Relaxed surfaces of BeSiAs2 (I-42d)

Miller indices refer to the conventional cell with roughly a = 5.4 Å, c = 10.7 Å. A slab's termination, or an adsorbate's site, needn't be the most stable one. Unless it was free, the lattice is the bulk crystal's, which may come from another functional.

A (110) slab with H added as an adsorbate (As12Be6HSi6, net moment 1 μB), relaxed in r2SCAN with the first 12 atoms held:
25
Lattice="6.5244 0 0 -2.1624 6.1556 0 0 0 23.4382" pbc="T T F"
As 2.103 5.366 5.494
As -0.011 2.353 5.615
Si 6.207 0.101 6.18
Be 1.983 3.271 6.19
Be 1.231 6.106 7.539
As 3.297 2.205 7.598
Si -1.022 3.048 7.62
As -0.927 5.404 7.676
As 2.287 5.386 9.425
Be -2.1 6.134 9.527
As 0.018 2.23 9.595
Si 2.245 3.024 9.558
Be -1 3.051 11.422
As -1.055 5.308 11.361
Si 1.171 6.105 11.388
As 3.391 2.312 11.495
As 0.123 2.331 13.221
Be 2.251 3.031 13.323
As 2.246 5.282 13.34
Si -2.052 6.13 13.36
Be 3.069 0.069 14.834
As 3.387 2.204 15.047
Si -0.996 3.12 15.147
As -1.092 5.462 15.405
H -0.282 2.612 16.351

A (110) slab with H added as an adsorbate (As12Be6HSi6, net moment 1 μB), relaxed in r2SCAN with the first 12 atoms held:
25
Lattice="6.5244 0 0 -2.1624 6.1556 0 0 0 23.4382" pbc="T T F"
As 2.103 5.366 5.494
As -0.011 2.353 5.615
Si 6.207 0.101 6.18
Be 1.983 3.271 6.19
Be 1.231 6.106 7.539
As 3.297 2.205 7.598
Si -1.022 3.048 7.62
As -0.927 5.404 7.676
As 2.287 5.386 9.425
Be -2.1 6.134 9.527
As 0.018 2.23 9.595
Si 2.245 3.024 9.558
Be -1.016 3.053 11.41
As -1.062 5.309 11.364
Si 1.165 6.103 11.385
As 3.383 2.309 11.492
As 0.11 2.336 13.231
Be 2.242 3.029 13.293
As 2.23 5.279 13.346
Si -2.07 6.132 13.357
Be 3.049 0.079 14.815
As 3.362 2.221 15.095
Si -0.992 3.13 15.151
As -1.104 5.473 15.413
H 2.725 2.767 16.342

A (110) slab with H added as an adsorbate (As12Be6HSi6, net moment 1 μB), relaxed in r2SCAN with the first 12 atoms held:
25
Lattice="6.5244 0 0 -2.1624 6.1556 0 0 0 23.4382" pbc="T T F"
As 2.103 5.366 5.494
As -0.011 2.353 5.615
Si 6.207 0.101 6.18
Be 1.983 3.271 6.19
Be 1.231 6.106 7.539
As 3.297 2.205 7.598
Si -1.022 3.048 7.62
As -0.927 5.404 7.676
As 2.287 5.386 9.425
Be -2.1 6.134 9.527
As 0.018 2.23 9.595
Si 2.245 3.024 9.558
Be -1.018 3.076 11.401
As -1.071 5.329 11.355
Si 1.167 6.09 11.384
As 3.388 2.302 11.509
As 0.108 2.391 13.213
Si 0.076 0.037 13.329
Be 2.27 2.949 13.357
As 2.236 5.293 13.371
Be 3.021 0.283 14.665
Si -1.018 3.255 15.102
As -1.074 5.608 15.353
As 3.255 2.611 15.485
H 3.698 1.128 15.822
